Computed properties of BaAlInPo4 (P4222)

This crystal was built from BaAl2Po4 (I422; itself a constructed crystal) by replacing 50% of the Al by In in an ordered pattern, then rearranging the In and Al atoms into a pattern of space group P4222.

Structure relaxed by r2SCAN in the program VASP. Also run on that structure: the hybrid HSE06 (VASP). Relaxed separately: PBEsol (VASP).

Computing times, on virtual CPUs of a shared Intel Xeon server
Method | k-points | One run
r2SCAN (VASP) | 4×3×3 | 3.7 min on 12 CPUs
PBEsol (VASP) | 4×3×3 | 3.4 min on 8 CPUs
SCAN (VASP) | 4×3×3 | 11 min on 8 CPUs
HSE06 (VASP) | 2×2×2 | 10 min on 16 CPUs
One run is the wall time to compute the 14-atom cell from scratch, at fixed geometry with those k-points, plus any analysis of its bands, orbitals and charges, which differs between methods.

Spin-orbit coupling splits the 6p bands of Po by 2 eV or more, so the gaps, masses and densities of states of a method without it are rough. Optical values are for the mean permittivity over polarisations, from direct transitions, broadened by 0.1 eV or more, and lack excitons, local fields and phonons. They have a k-mesh of their own (6×4×4), which can leave them a few per cent off. For HSE06 they come from the transitions of r2SCAN, all moved by the difference between the direct gaps, which can jump by a few tenths of an eV where that gap changes its k-point or its bands. The onset of absorption is not the band gap. In tests on known crystals, it was typically 23% too low in PBEsol and 8% too low in r2SCAN, but 9% too high with the hybrid HSE06. In tests on transparent crystals, the index at 589 nm was typically 11% too high in PBEsol and 6% too high in r2SCAN, and 3 or 4% off with the hybrid HSE06.

Property | r2SCAN | HSE06 | PBEsol
Band gap (eV) | 0.95 | 1.20 | 0.35
Formation energy (eV/atom) | −0.790 | n/a | −0.578
Volume per atom (Å³) | 39.83 | n/a | 37.26
Onset of strong absorption (10 per μm), in eV | 1.99 | 2.22 | 1.52
Reflectance at 589 nm (%) | 38.6 | 34.8 | 39.7

In r2SCAN the gap is direct in this ordered cell; the valence edge is mainly Po p; the conduction edge is mainly In s and Po p.

At 0 K, the machine-learned potential PET-MAD-S 1.6 finds no imaginary vibration at the zone centre. In r2SCAN another ordering, of space group I222, lies 3 meV/atom lower.

data_BaAlInPo4
_symmetry_space_group_name_H-M 'P4222'
_symmetry_Int_Tables_number 93
_cell_length_a 8.87
_cell_length_b 8.87
_cell_length_c 7.087
_cell_angle_alpha 90
_cell_angle_beta 90
_cell_angle_gamma 90
loop_
_atom_site_label
_atom_site_fract_x
_atom_site_fract_y
_atom_site_fract_z
In1 0.5 0.5 0
Al1 0 0 0
Ba1 0 0.5 0
Po1 0.3164 0.6836 0.25
Po2 0.1676 0.1676 0.25